Relaxed structures: F-43m InAs(110) on F-43m TiPtGe(110)

3 cells of InAs(110) on 3 of TiPtGe(110), with [1-1-2] along [1-1-2]; the film is strained by −2.5% and −2.5% in the plane and +2.1% along its normal. The learned potential PET-MAD placed the film on the substrate, for up to three pairs of terminations. DFT then relaxed up to 6 Å on each side of the interface, with the rest of the substrate held and the rest of the film rigid, and the same atoms of each slab alone.

The interface (33 As, 33 Ge, 33 In, 33 Pt and 33 Ti atoms), relaxed in r2SCAN+rVV10:
165
Lattice="4.1981 5.937 0 -8.3962 5.937 0 0 0 60.48" pbc="T T F"
Ge -4.197 2.986 7.495
Ge 0.001 2.986 7.495
Ge -4.197 8.923 7.495
Ti -4.196 5.911 7.588
Ti 0.002 5.911 7.588
Ti -4.196 11.848 7.588
Pt -2.098 4.435 7.66
Pt 2.1 4.435 7.66
Pt -2.098 10.372 7.66
Ti -2.098 2.956 9.617
Ti -6.296 8.893 9.617
Ti -2.098 8.893 9.617
Pt -0.002 1.472 9.652
Ge -6.296 5.959 9.655
Ge -2.098 5.959 9.655
Ge 2.1 5.959 9.655
Pt -4.2 7.409 9.652
Pt -0.002 7.409 9.652
Ti 0.001 0.004 11.736
Ge -4.198 2.973 11.736
Ge 0 2.973 11.736
Pt -6.299 4.459 11.721
Pt -2.101 4.459 11.721
Pt 2.098 4.459 11.721
Ti -4.197 5.941 11.736
Ti 0.001 5.941 11.736
Ge -4.198 8.91 11.736
Pt 0 1.484 13.82
Ti -2.099 2.969 13.82
Ti 2.099 2.969 13.82
Ge -6.297 5.937 13.82
Ge -2.099 5.937 13.82
Ge 2.099 5.937 13.82
Pt -4.198 7.421 13.82
Pt 0 7.421 13.82
Ti -2.099 8.905 13.82
Ti 0 0 15.919
Ge -4.198 2.969 15.919
Ge 0 2.969 15.919
Pt -6.297 4.453 15.919
Pt -2.099 4.453 15.919
Pt 2.099 4.453 15.919
Ti -4.198 5.937 15.919
Ti 0 5.937 15.919
Ge -4.198 8.905 15.919
Pt 0 1.484 18.018
Ti -2.099 2.969 18.018
Ti 2.099 2.969 18.018
Ge -6.297 5.937 18.018
Ge -2.099 5.937 18.018
Ge 2.099 5.937 18.018
Pt -4.198 7.421 18.018
Pt 0 7.421 18.018
Ti -2.099 8.905 18.018
Ti 0 0 20.117
Ge -4.198 2.969 20.117
Ge 0 2.969 20.117
Pt -6.297 4.453 20.117
Pt -2.099 4.453 20.117
Pt 2.099 4.453 20.117
Ti -4.198 5.937 20.117
Ti 0 5.937 20.117
Ge -4.198 8.905 20.117
Pt 0 1.484 22.216
Ti -2.099 2.969 22.216
Ti 2.099 2.969 22.216
Ge -6.297 5.937 22.216
Ge -2.099 5.937 22.216
Ge 2.099 5.937 22.216
Pt -4.198 7.421 22.216
Pt 0 7.421 22.216
Ti -2.099 8.905 22.216
Ti -0.005 0.012 24.331
Ge -4.204 2.978 24.3
Ge 0.002 2.964 24.318
Pt -2.095 4.453 24.302
Pt 2.101 4.458 24.306
Ti -4.205 5.921 24.293
Ti 0.003 5.94 24.307
Ge -4.202 8.902 24.311
Pt -2.11 10.394 24.32
Ti -2.112 2.98 26.41
Ti 2.083 2.97 26.402
Ge -6.324 5.927 26.434
Ge -2.089 5.966 26.369
Ge 2.1 5.979 26.387
Pt -4.21 7.37 26.385
Pt -0.005 7.436 26.381
Ti -2.103 8.912 26.428
Pt 0.003 1.488 26.457
Ge -4.299 8.938 28.342
Ge 0.036 3.143 28.432
Pt -2.134 4.486 28.385
Pt 2.08 4.572 28.42
Pt -6.308 4.493 28.5
Ti -4.227 5.958 28.493
Ti 0.009 0.064 28.614
Ti -0.011 6.092 28.574
Ge -0.085 8.827 28.564
As -1.73 5.998 30.53
As -0.285 1.835 30.616
In -2.582 3.151 30.716
In -3.686 7.824 30.77
In 2.69 5.219 30.905
As -3.05 10.36 30.877
In 1.038 2.35 32.88
In -0.605 6.346 32.94
As -5.05 7.098 32.935
As -3.895 2.889 32.963
In -5.828 4.631 33.016
As 1.564 4.902 33.163
As -0.324 1.971 35.121
In -2.507 3.39 35.145
As -3.081 9.978 35.141
In 3.123 5.433 35.205
As -1.827 5.91 35.205
In -3.877 7.504 35.213
In 0.997 2.471 37.363
As -3.855 2.983 37.363
In -6 4.45 37.363
As 1.743 4.962 37.363
In -0.402 6.429 37.363
As -5.254 6.941 37.363
As -0.357 1.994 39.56
In -2.501 3.461 39.559
In 3.096 5.44 39.559
As -1.756 5.952 39.56
In -3.901 7.419 39.559
As -3.155 9.91 39.56
In 0.997 2.471 41.756
As -3.855 2.983 41.756
In -6 4.45 41.756
As 1.743 4.962 41.756
In -0.402 6.429 41.756
As -5.254 6.941 41.756
As -0.357 1.994 43.953
In -2.501 3.461 43.953
In 3.096 5.44 43.953
As -1.756 5.952 43.953
In -3.901 7.419 43.953
As -3.155 9.91 43.953
In 0.997 2.471 46.15
As -3.855 2.983 46.15
In -6 4.45 46.15
As 1.743 4.962 46.15
In -0.402 6.429 46.15
As -5.254 6.941 46.15
In -2.474 3.465 48.307
In 3.124 5.444 48.307
In -3.873 7.423 48.307
As -0.321 2 48.371
As -1.72 5.958 48.371
As -3.12 9.916 48.371
As -3.852 2.973 50.497
As 1.745 4.952 50.497
As -5.252 6.931 50.497
In 0.994 2.459 50.63
In -6.003 4.438 50.63
In -0.406 6.417 50.63
In -2.071 3.603 52.263
In 3.527 5.582 52.263
In -3.47 7.561 52.263
As -0.128 2.062 53.008
As -1.528 6.021 53.008
As -2.927 9.978 53.008

The strained slab of F-43m InAs(110) alone (33 As and 33 In atoms), relaxed in r2SCAN+rVV10:
66
Lattice="4.1981 5.937 0 -8.3962 5.937 0 0 0 35.84" pbc="T T F"
As -0.165 2.074 6.66
As -1.565 6.032 6.66
As -2.964 9.99 6.66
In -2.104 3.615 7.409
In 3.494 5.594 7.409
In -3.503 7.573 7.409
In 0.958 2.468 9.028
In -6.039 4.447 9.028
In -0.441 6.426 9.028
As -3.883 2.984 9.184
As 1.715 4.963 9.184
As -5.282 6.942 9.184
As -0.345 2.015 11.298
As -1.744 5.973 11.298
As -3.144 9.931 11.298
In -2.501 3.478 11.367
In 3.097 5.457 11.367
In -3.9 7.436 11.367
In 0.97 2.482 13.525
As -3.882 2.994 13.526
In -6.027 4.461 13.525
As 1.715 4.973 13.526
In -0.43 6.44 13.525
As -5.282 6.952 13.526
As -0.384 2.004 15.722
In -2.529 3.471 15.722
In 3.068 5.45 15.722
As -1.783 5.962 15.722
In -3.928 7.429 15.722
As -3.183 9.92 15.722
In 0.97 2.482 17.919
As -3.882 2.994 17.919
In -6.027 4.461 17.919
As 1.715 4.973 17.919
In -0.43 6.44 17.919
As -5.282 6.952 17.919
As -0.384 2.004 20.116
In -2.529 3.471 20.116
In 3.068 5.45 20.116
As -1.783 5.962 20.116
In -3.928 7.429 20.116
As -3.183 9.92 20.116
In 0.97 2.482 22.312
As -3.882 2.994 22.313
In -6.027 4.461 22.312
As 1.715 4.973 22.313
In -0.43 6.44 22.312
As -5.282 6.952 22.313
As -0.348 2.011 24.534
In -2.501 3.476 24.469
In 3.096 5.455 24.469
As -1.748 5.969 24.534
In -3.901 7.434 24.469
As -3.147 9.927 24.534
As -3.88 2.983 26.66
As 1.718 4.962 26.66
As -5.279 6.941 26.66
In 0.966 2.47 26.792
In -6.031 4.449 26.792
In -0.433 6.428 26.792
In -2.098 3.613 28.425
In 3.499 5.592 28.425
In -3.498 7.571 28.425
As -0.156 2.073 29.171
As -1.555 6.031 29.171
As -2.955 9.989 29.171
